Relaxed point defects in GdScO3 (P63cm)

Each is one defect in a periodic cell, named by the atoms that it adds and removes. Nearby atoms may have rearranged, and its site needn't be the most stable one. Unless it was free, the lattice is the bulk crystal's, which may come from another functional.

One Gd vacancy (Gd17O54Sc18, net moment 48 μB), relaxed in r2SCAN:
89
Lattice="-9.3532 -5.4 0 9.3532 -5.4 0 0 0 12.2614" pbc="T T T"
Gd -3.11 -5.388 -0.001
Gd 3.132 -8.897 0.324
Gd 0.083 -7.136 0.324
Gd 6.176 -3.647 0.335
Gd 3.107 -1.874 0.335
Gd -0.008 -3.514 0.436
Gd -3.039 -1.764 0.436
O -4.095 -7.093 1.229
O 2.186 -7.015 1.297
O -1.184 -5.4 1.257
O 5.014 -5.384 1.291
O -4.085 -3.726 1.257
O 2.183 -3.75 1.291
O 0.001 -9.474 1.416
O -8.205 -4.736 1.416
O -1.022 -1.771 1.393
O -2.947 -9.003 2.929
O -6.323 -7.054 2.929
O -0.028 -7.274 3.034
O -6.285 -3.662 3.034
O 6.181 -7.203 3.147
O 0.024 -3.649 3.147
Sc -4.15 -7.189 3.242
Sc 2.072 -7.211 3.306
Sc -1.029 -5.431 3.286
Sc 5.214 -5.401 3.302
Sc -4.189 -3.607 3.286
Sc 2.068 -3.585 3.302
Sc -1.065 -1.844 3.355
Sc -0.995 -9.037 3.484
Sc -7.329 -5.38 3.484
O -3.129 -5.42 3.555
O 3.117 -5.402 3.608
O -0.03 -0.053 3.77
O -4.268 -7.392 5.253
O 1.989 -7.355 5.321
O -0.893 -5.447 5.319
O 5.36 -5.365 5.322
O -4.271 -3.496 5.319
O 2.027 -3.44 5.322
O -1.124 -8.865 5.399
O -7.115 -5.406 5.399
O -1.14 -1.975 5.409
Gd -3.131 -5.423 6.058
Gd 3.115 -5.405 6.057
Gd -0.026 -0.044 6.233
Gd 0 -7.189 6.63
Gd -6.226 -3.595 6.63
Gd -0.012 -3.621 6.576
Gd 6.212 -3.613 6.619
Gd -3.13 -1.821 6.576
Gd 3.119 -1.827 6.619
O 0.977 -9.107 7.399
O -2.196 -7.059 7.407
O 4.065 -7.043 7.398
O -5.015 -5.432 7.407
O 1.221 -5.401 7.398
O 7.371 -5.408 7.409
O -2.188 -3.79 7.391
O 4.064 -3.76 7.41
O 0.984 -1.721 7.409
O -3.134 -8.983 9.207
O -6.213 -7.205 9.207
O -0.046 -7.171 9.164
O -6.187 -3.626 9.164
O -0.035 -3.621 9.184
O -3.118 -1.841 9.184
Sc -2.09 -7.211 9.443
Sc 4.165 -7.206 9.435
Sc -5.2 -5.415 9.443
Sc 1.03 -5.396 9.435
Sc -2.091 -3.622 9.432
Sc 4.152 -3.609 9.419
Sc 1.026 -9.024 9.465
Sc 7.302 -5.418 9.497
Sc 1.011 -1.785 9.497
O -9.353 -5.399 9.579
O 3.123 -5.391 9.748
O -3.139 -5.437 9.799
O 1.345 -8.47 11.306
O 6.857 -5.381 11.41
O 1.265 -2.152 11.41
O -1.947 -7.414 11.515
O 4.25 -7.33 11.466
O -5.447 -5.393 11.515
O 0.88 -5.384 11.466
O -2.003 -3.469 11.46
O 4.247 -3.444 11.485
Gd 3.115 -5.404 12.217
